Relaxed structures from a DFT study of one Ir atom on free-standing monolayer h-BN with a six-atom hole (one ring) whose 6 rim atoms each carry one H

They can include metastable forms and reference structures, such as a clean host or a free molecule. Learned potentials proposed many of the starting structures, and made any amorphous part.

A slab (B33H6IrN33, net moment 3 μB), relaxed in r2SCAN+rVV10:
73
Lattice="14.9964 0 0 -7.4982 12.9873 0 0 0 14" pbc="T T F"
H -0.007 2.031 5.846
H 1.495 0.882 6.154
N -0.025 2.974 6.206
B 2.518 1.478 6.324
N 2.492 2.909 6.357
B 1.244 3.643 6.355
B -1.287 3.652 6.385
N 3.733 0.747 6.479
B 4.987 1.463 6.549
N 12.468 2.914 6.508
B 3.739 3.631 6.504
N -1.276 5.082 6.498
N 1.232 5.071 6.514
B -0.021 5.796 6.538
N 6.231 0.739 6.613
H 13.568 0.823 6.556
N 4.982 2.905 6.553
B 6.232 3.624 6.628
B 11.214 3.635 6.601
N 3.731 5.068 6.593
N 11.222 5.074 6.598
B -2.526 5.798 6.582
B 2.481 5.791 6.6
N -2.523 7.235 6.633
N -0.023 7.232 6.617
B -1.273 7.955 6.637
N -2.516 11.562 6.611
B -3.766 12.281 6.574
B -1.269 12.281 6.628
N 8.728 0.737 6.703
B 7.481 1.458 6.655
B 9.98 1.455 6.726
N 7.479 2.902 6.655
N 9.978 2.902 6.673
B 8.727 3.623 6.67
N 6.228 5.065 6.672
N 8.726 5.066 6.676
B 4.979 5.787 6.677
B 7.477 5.785 6.706
B 9.972 5.792 6.659
N 2.476 7.228 6.681
N 9.974 7.231 6.694
B -3.773 7.955 6.675
B 1.227 7.952 6.673
N -3.77 9.393 6.682
N -1.273 9.396 6.657
N 1.224 9.392 6.716
B -5.019 10.117 6.716
B -2.522 10.118 6.651
B -0.023 10.116 6.682
N -4.971 11.535 6.651
N -0.023 11.559 6.676
H -5.843 12.038 6.665
B 1.225 12.279 6.724
N 11.225 0.735 6.815
B 12.459 1.48 6.817
N 4.975 7.225 6.758
N 7.476 7.226 6.764
B 3.724 7.947 6.757
B 6.224 7.943 6.812
B 8.724 7.947 6.755
N 3.719 9.383 6.825
N 8.72 9.391 6.795
B 2.472 10.113 6.785
N 2.466 11.555 6.798
N 6.227 9.383 6.907
B 4.964 10.106 6.931
B 7.473 10.081 6.897
B 3.715 12.275 6.893
H 7.474 11.275 6.969
N 4.91 11.519 7.031
H 5.776 12.019 7.144
Ir 14.065 1.593 8.154

A slab (B33H6IrN33, net moment 3 μB), relaxed in r2SCAN+rVV10:
73
Lattice="14.9964 0 0 -7.4982 12.9873 0 0 0 14" pbc="T T F"
H 5.83 12.002 5.847
H 13.494 0.866 5.895
H -0.001 1.948 5.916
N 12.488 2.893 5.935
N -0.001 2.953 5.928
B -1.251 3.621 5.94
N 11.238 0.745 6.024
H 1.494 0.861 6.049
B 9.986 1.455 6.046
B 12.461 1.469 5.951
N 2.506 2.885 6.031
N 9.992 2.894 6.012
B 1.251 3.617 5.989
B 8.744 3.611 6.05
B 11.239 3.617 5.983
N -1.253 5.062 5.977
N 1.253 5.059 6.014
N 11.245 5.056 6.007
B -2.5 5.777 6.008
B 0.001 5.777 6.009
N -2.498 7.217 6.05
N 0.001 7.218 6.045
N 3.752 0.727 6.108
N 6.251 0.723 6.11
N 8.745 0.724 6.106
B 5.006 1.446 6.1
B 7.498 1.444 6.097
B 2.529 1.46 6.062
N 5.001 2.887 6.083
N 7.497 2.887 6.076
B 3.755 3.611 6.063
B 6.25 3.608 6.085
N 6.249 5.048 6.098
N 3.751 5.05 6.075
N 8.747 5.051 6.065
B 2.501 5.774 6.061
B 4.999 5.769 6.111
B 7.499 5.767 6.104
B 9.997 5.772 6.055
N 2.499 7.213 6.093
N 10 7.212 6.098
B -3.746 7.934 6.095
B -1.248 7.938 6.061
B 1.25 7.937 6.081
N -3.742 9.372 6.135
N -1.247 9.379 6.092
N 1.249 9.379 6.105
B -2.495 10.1 6.117
B 0.001 10.101 6.105
N -2.49 11.543 6.124
N 0.001 11.544 6.119
B -3.74 12.262 6.145
B -1.246 12.265 6.115
B 1.247 12.266 6.138
N 4.999 7.207 6.159
N 7.502 7.206 6.15
B 3.747 7.931 6.155
B 6.251 7.919 6.193
B 8.751 7.924 6.156
N 3.741 9.366 6.2
N 8.749 9.367 6.224
B -4.989 10.093 6.192
B 2.498 10.096 6.161
N -4.942 11.51 6.201
N 2.49 11.542 6.18
N 4.987 11.532 6.153
H -5.812 12.012 6.234
B 3.73 12.296 6.237
N 6.262 9.356 6.269
B 4.998 10.072 6.349
B 7.503 10.052 6.314
H 7.496 11.245 6.431
Ir 4.83 11.594 8.153

A slab (B33H6IrN33, net moment 3 μB), relaxed in r2SCAN+rVV10:
73
Lattice="14.9964 0 0 -7.4982 12.9873 0 0 0 14" pbc="T T F"
H 5.397 11.703 5.79
H -6.805 12.471 6.139
N 4.918 11.462 6.684
H 13.533 0.907 6.795
N 11.246 0.715 7.004
B 12.466 1.469 7.008
N 6.232 9.353 7.038
B 4.968 10.019 6.978
B 3.715 12.254 6.967
B 7.462 10.179 7.132
Ir 6.965 12.141 7.054
B 9.993 1.444 7.188
N 10.002 2.884 7.238
N 12.499 2.877 7.207
B 11.246 3.616 7.249
B 6.245 7.924 7.199
N 3.73 9.349 7.216
N 2.499 11.538 7.218
N 8.755 0.72 7.31
B 8.751 3.613 7.316
N 8.751 5.055 7.315
N 11.245 5.056 7.308
B 7.502 5.78 7.32
B 9.994 5.79 7.314
N 4.995 7.202 7.3
N 7.499 7.221 7.259
N 9.987 7.236 7.335
B 3.742 7.909 7.326
B 8.735 7.979 7.294
N 8.718 9.434 7.316
B 2.49 10.086 7.27
B 1.249 12.264 7.337
B 7.506 1.444 7.421
N 7.508 2.887 7.396
B -1.237 3.603 7.364
N -1.251 5.048 7.394
N 6.256 5.05 7.387
B -2.498 5.774 7.358
B 5.002 5.764 7.399
N -2.501 7.215 7.395
N -0.001 7.21 7.45
N 2.496 7.203 7.431
B -3.752 7.945 7.395
B -1.251 7.934 7.441
B 1.247 7.927 7.429
N 1.249 9.374 7.39
B -0.001 10.097 7.448
H 0.022 1.923 7.511
N 0.007 2.933 7.511
B 6.258 3.61 7.457
N 1.254 5.048 7.532
N 3.756 5.046 7.499
B 0.002 5.765 7.461
B 2.501 5.762 7.496
N -3.749 9.379 7.485
N -1.247 9.377 7.482
B -5.005 10.111 7.538
B -2.5 10.101 7.541
N 0.011 11.542 7.455
N 6.266 0.723 7.55
N 5.015 2.888 7.583
B 1.258 3.604 7.604
B 3.763 3.608 7.601
N -2.478 11.543 7.636
B -1.238 12.264 7.554
B 5.019 1.445 7.65
N 2.518 2.887 7.724
N 3.776 0.73 7.823
N -4.923 11.499 7.825
H -5.809 11.992 7.846
B -3.728 12.259 7.782
B 2.555 1.47 7.93
H 1.542 0.9 8.21

A slab (B33H6IrN33, net moment 3 μB), relaxed in r2SCAN+rVV10:
73
Lattice="14.9964 0 0 -7.4982 12.9873 0 0 0 14" pbc="T T F"
H -0.069 2.472 5.796
H 6.705 12.663 6.132
N -0.039 3.01 6.689
H 1.509 0.826 6.796
B 2.529 1.469 7.011
N 2.485 2.902 7.009
N 12.475 2.926 7.037
B -1.313 3.687 6.981
B 1.248 3.655 6.973
Ir -0.473 0.898 7.056
B 12.575 1.448 7.128
N 3.732 0.736 7.209
B 4.998 1.452 7.25
N 4.987 2.895 7.24
B 3.744 3.623 7.191
B 11.23 3.629 7.197
N -1.275 5.094 7.219
N 1.236 5.066 7.224
N 6.246 0.733 7.308
N 8.763 0.733 7.33
N 11.301 0.732 7.308
B 7.507 1.449 7.312
B 10.033 1.446 7.288
N 7.492 2.893 7.312
N 9.994 2.894 7.255
B 6.243 3.614 7.316
B 8.744 3.612 7.317
N 3.735 5.057 7.312
N 11.229 5.073 7.299
B -2.528 5.804 7.328
B -0.017 5.8 7.275
B 2.489 5.786 7.34
N 6.236 5.054 7.394
N 8.736 5.056 7.383
B 4.988 5.777 7.421
B 9.981 5.785 7.396
N -2.517 7.237 7.433
N -0.013 7.231 7.394
B -1.265 7.955 7.431
B 1.238 7.951 7.449
B -0.01 10.116 7.44
N -2.51 11.559 7.395
N -0.007 11.558 7.394
B -3.768 12.269 7.364
B -1.257 12.275 7.358
B 1.25 12.276 7.391
B 7.487 5.775 7.454
N 2.484 7.219 7.456
N 4.983 7.211 7.547
N 9.982 7.224 7.497
B -3.767 7.952 7.496
N -3.762 9.389 7.532
N -1.262 9.395 7.451
N 1.238 9.391 7.48
B -2.515 10.115 7.462
B 2.491 10.114 7.536
N -4.97 11.527 7.507
N 2.49 11.556 7.478
H -5.852 12.018 7.505
B 3.752 12.278 7.528
N 7.484 7.213 7.578
B 3.734 7.939 7.551
B 6.232 7.931 7.645
B 8.733 7.936 7.597
N 3.729 9.373 7.63
B -5.014 10.107 7.601
N 8.731 9.375 7.72
N 6.234 9.364 7.814
B 4.975 10.099 7.772
N 4.914 11.513 7.811
H 5.784 12.035 7.829
B 7.485 10.052 7.923
H 7.497 11.214 8.204

A slab (B33H6IrN33, net moment 3 μB), relaxed in r2SCAN+rVV10:
73
Lattice="14.9964 0 0 -7.4982 12.9873 0 0 0 14" pbc="T T F"
H 5.328 11.812 5.79
H -0.115 0.863 6.128
N 4.876 11.521 6.683
H 7.542 11.274 6.811
N 11.204 0.727 7.03
N 6.231 9.389 7.012
B 4.961 10.084 6.97
B 7.494 10.068 7.02
B 3.651 12.286 6.973
B 12.535 1.379 7.123
Ir 6.487 12.958 7.05
B 9.973 1.453 7.192
N 7.487 7.227 7.244
B 6.235 7.939 7.193
N 3.732 9.389 7.218
N 8.729 9.393 7.222
N 2.452 11.55 7.211
N 8.722 0.732 7.293
N 12.517 2.84 7.307
N 9.991 2.89 7.253
B 8.745 3.614 7.316
B 11.265 3.582 7.287
N 11.248 5.037 7.332
N 8.742 5.058 7.314
B 7.492 5.779 7.317
B 10 5.767 7.315
N 4.989 7.229 7.311
N 9.989 7.217 7.314
B 3.735 7.944 7.336
B 8.742 7.938 7.258
B 2.47 10.108 7.267
B 1.211 12.28 7.321
B 7.481 1.456 7.394
N 7.49 2.899 7.382
N 6.242 5.065 7.394
B -2.506 5.772 7.392
B 4.992 5.784 7.419
N -2.512 7.22 7.395
B -3.758 7.943 7.363
B -1.264 7.943 7.439
B 1.234 7.945 7.443
N -3.764 9.386 7.402
N -1.266 9.388 7.45
N 1.232 9.389 7.387
B -5.008 10.121 7.378
B -0.021 10.111 7.426
N -0.024 11.554 7.427
N 6.237 0.736 7.497
B -1.256 3.604 7.528
B 6.243 3.621 7.453
N -1.262 5.058 7.477
N 3.747 5.072 7.545
B -0.012 5.778 7.534
B 2.492 5.79 7.548
N -0.012 7.225 7.476
N 2.491 7.232 7.451
B -2.516 10.113 7.465
N -4.966 11.532 7.529
N -2.511 11.556 7.536
H -5.833 12.05 7.535
B -1.269 12.279 7.495
B 4.995 1.461 7.6
N 4.997 2.905 7.579
B 3.749 3.63 7.645
N 1.248 5.076 7.627
B -3.759 12.281 7.613
N 3.748 0.743 7.728
H -0.03 1.967 7.835
N 2.508 2.912 7.816
N -0.013 2.981 7.812
B 1.243 3.635 7.772
B 2.539 1.485 7.929
H 1.538 0.894 8.21

A slab (B33H6IrN33, net moment 3 μB), relaxed in r2SCAN+rVV10:
73
Lattice="14.9964 0 0 -7.4982 12.9873 0 0 0 14" pbc="T T F"
H 6.967 12.846 5.817
H 1.505 0.856 6.654
B 2.533 1.506 6.839
N 2.484 2.924 6.849
N -0.046 2.978 6.808
B 1.223 3.65 6.835
B -1.289 3.7 6.842
Ir -0.427 1.058 6.857
B 12.55 1.521 6.939
N 12.465 2.968 6.878
B 3.741 3.648 6.923
B 11.221 3.67 6.921
N -1.274 5.129 6.873
N 1.234 5.093 6.882
N 11.226 5.111 6.936
B -2.526 5.838 6.93
B -0.014 5.829 6.9
B 2.485 5.811 6.949
N 3.737 0.764 6.973
N 6.25 0.763 7.01
N 8.766 0.765 7.015
N 11.305 0.77 7.026
B 5.001 1.482 6.981
B 7.508 1.48 7.001
B 10.029 1.483 6.996
N 4.987 2.922 6.956
N 7.491 2.922 6.988
N 9.99 2.928 6.959
B 6.241 3.642 6.985
B 8.74 3.644 6.981
N 3.735 5.085 6.96
N 6.235 5.082 7.017
N 8.735 5.087 7.004
B 4.986 5.803 7.024
B 9.979 5.819 7
N 2.485 7.249 7.011
N -2.516 7.273 6.989
N -0.011 7.266 6.959
B -1.262 7.988 6.993
B 1.24 7.983 7.005
N -1.258 9.427 7.032
N 1.243 9.423 7.045
B -0.005 10.146 7.035
N -0.002 11.589 7.033
B -1.252 12.306 7.03
B 1.254 12.308 7.041
B 7.486 5.802 7.051
N 4.983 7.24 7.099
N 7.485 7.24 7.14
N 9.983 7.257 7.065
B -3.765 7.983 7.063
B 3.734 7.965 7.096
N -3.759 9.419 7.126
B -2.51 10.144 7.075
B 2.495 10.142 7.104
N -2.503 11.588 7.061
N 2.497 11.588 7.091
B -3.76 12.296 7.077
B 3.759 12.304 7.14
B 6.233 7.954 7.189
B 8.734 7.963 7.164
N 3.733 9.401 7.167
B -5.009 10.132 7.225
N -4.964 11.553 7.205
H -5.843 12.046 7.238
N 6.237 9.386 7.341
N 8.734 9.399 7.301
B 4.981 10.117 7.289
N 4.934 11.531 7.309
H 5.808 12.038 7.34
B 7.485 10.067 7.485
H 7.491 11.219 7.78
H 14.579 0.237 8.183

A slab (B33H6IrN33, net moment 3 μB), relaxed in r2SCAN+rVV10:
73
Lattice="14.9964 0 0 -7.4982 12.9873 0 0 0 14" pbc="T T F"
H 14.444 0.884 5.572
Ir 6.37 12.971 6.728
H 7.483 11.251 6.783
N 8.733 9.385 7.115
B -5 10.113 7.13
B 7.486 10.065 7.066
N -4.958 11.53 7.147
H -5.824 12.045 7.123
B 12.5 1.388 7.167
N -2.508 7.222 7.229
N 9.992 7.217 7.225
B -3.754 7.942 7.205
B -1.26 7.945 7.25
B 8.745 7.937 7.21
N -3.756 9.384 7.177
B -2.509 10.112 7.223
B -3.755 12.278 7.246
N 3.741 0.741 7.333
N 6.236 0.735 7.33
B 4.992 1.46 7.341
N 7.489 2.9 7.347
N 9.987 2.895 7.328
N 12.503 2.853 7.251
B -1.26 3.611 7.326
B 6.243 3.622 7.348
B 8.742 3.618 7.321
B 11.257 3.59 7.287
N 11.245 5.044 7.269
N -1.261 5.062 7.285
N 6.243 5.066 7.336
N 8.741 5.061 7.29
B -2.506 5.776 7.254
B -0.01 5.781 7.31
B 2.493 5.789 7.346
B 4.993 5.786 7.344
B 7.493 5.781 7.298
B 9.998 5.77 7.262
N -0.009 7.227 7.283
N 2.494 7.234 7.318
N 4.993 7.233 7.337
N 7.49 7.228 7.268
B 1.238 7.947 7.305
B 6.242 7.943 7.308
B 3.741 7.95 7.325
N -1.26 9.389 7.251
N 1.238 9.392 7.322
N 6.241 9.402 7.301
B -0.016 10.112 7.297
N -2.506 11.555 7.255
N -0.019 11.555 7.319
B -1.265 12.279 7.303
N 8.723 0.734 7.396
B 2.519 1.474 7.425
B 7.481 1.458 7.357
B 9.971 1.46 7.403
N 2.502 2.901 7.434
N 4.994 2.903 7.365
B 1.242 3.629 7.433
B 3.747 3.627 7.384
N 1.248 5.074 7.361
N 3.746 5.07 7.362
N 3.742 9.4 7.351
B 2.479 10.113 7.37
B 4.987 10.106 7.431
N 2.467 11.554 7.412
B 1.219 12.282 7.371
N 11.208 0.734 7.451
H 1.486 0.874 7.505
H -0.03 1.959 7.511
N -0.006 2.97 7.483
B 3.682 12.298 7.52
N 4.947 11.554 7.669
H 5.562 11.894 8.428

A slab (B33H6IrN33, net moment 3 μB), relaxed in r2SCAN+rVV10:
73
Lattice="14.9964 0 0 -7.4982 12.9873 0 0 0 14" pbc="T T F"
H 13.935 0.071 5.56
Ir -0.554 0.998 6.727
H 1.497 0.888 6.825
N 3.741 0.742 7.142
B 2.528 1.48 7.094
N 6.247 0.735 7.247
B 5.001 1.455 7.233
B 12.548 1.479 7.176
B -2.51 10.114 7.243
N -4.963 11.526 7.175
N -2.503 11.558 7.2
N -0.007 11.558 7.246
H -5.841 12.019 7.152
B -3.756 12.271 7.156
B -1.254 12.277 7.226
N 8.755 0.736 7.286
N 11.281 0.743 7.261
B 7.504 1.453 7.282
B 10.02 1.454 7.303
N 2.48 2.891 7.323
N 4.987 2.896 7.289
N 7.489 2.897 7.31
N 9.987 2.901 7.346
B 3.743 3.62 7.328
B 6.242 3.617 7.317
B 8.739 3.617 7.34
B 2.486 5.782 7.34
N -2.515 7.236 7.337
N -0.013 7.229 7.338
N 2.483 7.22 7.33
N 9.982 7.229 7.347
B -3.765 7.953 7.32
B -1.264 7.954 7.314
B 1.238 7.951 7.319
N -3.759 9.39 7.273
N -1.26 9.393 7.269
N 1.238 9.391 7.297
N 8.73 9.386 7.342
B -5.009 10.11 7.263
B -0.009 10.115 7.266
B 2.49 10.116 7.319
N 2.486 11.558 7.295
B 1.246 12.279 7.269
B 3.743 12.283 7.332
B 1.243 3.625 7.449
B 11.222 3.632 7.421
N -1.271 5.083 7.43
N 1.232 5.056 7.368
N 3.734 5.057 7.354
N 6.235 5.058 7.352
N 8.734 5.061 7.365
N 11.227 5.076 7.415
B -2.526 5.8 7.39
B -0.018 5.793 7.387
B 4.987 5.78 7.358
B 7.486 5.779 7.364
B 9.979 5.79 7.376
N 4.984 7.218 7.372
N 7.484 7.221 7.376
B 3.734 7.944 7.354
B 6.234 7.939 7.391
B 8.733 7.943 7.353
N 3.732 9.38 7.366
N 6.239 9.38 7.433
B 4.98 10.107 7.432
B 7.484 10.079 7.421
N 12.469 2.923 7.467
B -1.308 3.659 7.536
H 7.485 11.274 7.484
N 4.927 11.518 7.482
H 5.791 12.045 7.51
N -0.032 2.935 7.684
H -0.023 2.229 8.44

A slab (B33H6N33), relaxed in r2SCAN+rVV10:
72
Lattice="14.9964 0 0 -7.4982 12.9873 0 0 0 14" pbc="T T F"
N 11.224 5.069 6.948
B 9.976 5.788 6.942
N -2.52 7.232 6.942
N 9.977 7.229 6.932
B 8.728 7.945 6.942
B -3.768 7.951 6.932
N -3.765 9.389 6.93
N 8.724 9.389 6.935
B -5.012 10.112 6.929
B -2.517 10.116 6.943
B 7.477 10.082 6.946
H 7.477 11.277 6.924
N -4.964 11.529 6.933
H -5.833 12.031 6.933
N 3.733 0.745 6.981
N 6.231 0.74 6.971
N 8.724 0.74 6.978
N 11.222 0.745 7.006
H 1.475 0.88 7.021
B 2.51 1.478 7.006
B 4.986 1.464 6.982
B 7.477 1.461 6.973
B 9.969 1.464 6.983
B 12.445 1.479 7.026
H -0.021 1.964 7.006
N 2.487 2.904 7.016
N 4.982 2.905 6.994
N 7.477 2.904 6.97
N 9.973 2.905 6.968
N 12.468 2.904 6.995
N -0.021 2.968 7.01
B -1.272 3.634 6.996
B 1.231 3.634 7.015
B 3.736 3.63 7.009
B 6.23 3.626 6.983
B 8.725 3.626 6.962
B 11.22 3.63 6.968
N -1.274 5.076 6.98
N 1.233 5.076 7.012
N 3.731 5.069 7.016
N 6.229 5.067 6.986
N 8.726 5.067 6.952
B -2.521 5.792 6.956
B -0.021 5.792 6.992
B 2.48 5.792 7.016
B 4.979 5.788 7.004
B 7.478 5.786 6.966
N -0.021 7.234 6.982
N 2.478 7.232 7.013
N 4.978 7.229 7.005
N 7.478 7.228 6.963
B 6.227 7.945 6.984
B -1.27 7.954 6.958
B 1.228 7.954 6.997
B 3.726 7.951 7.011
N -1.269 9.396 6.955
N 1.227 9.396 6.993
N 3.723 9.389 7.009
N 6.231 9.389 6.98
B -0.021 10.117 6.974
B 2.476 10.116 7.003
B 4.971 10.112 6.998
N 4.922 11.529 7.003
N -2.511 11.56 6.953
N -0.021 11.561 6.974
N 2.469 11.56 7.001
H 5.792 12.031 6.999
B -3.761 12.279 6.955
B -1.267 12.282 6.966
B 1.225 12.282 6.986
B 3.719 12.279 7.007
H 13.48 0.881 7.076
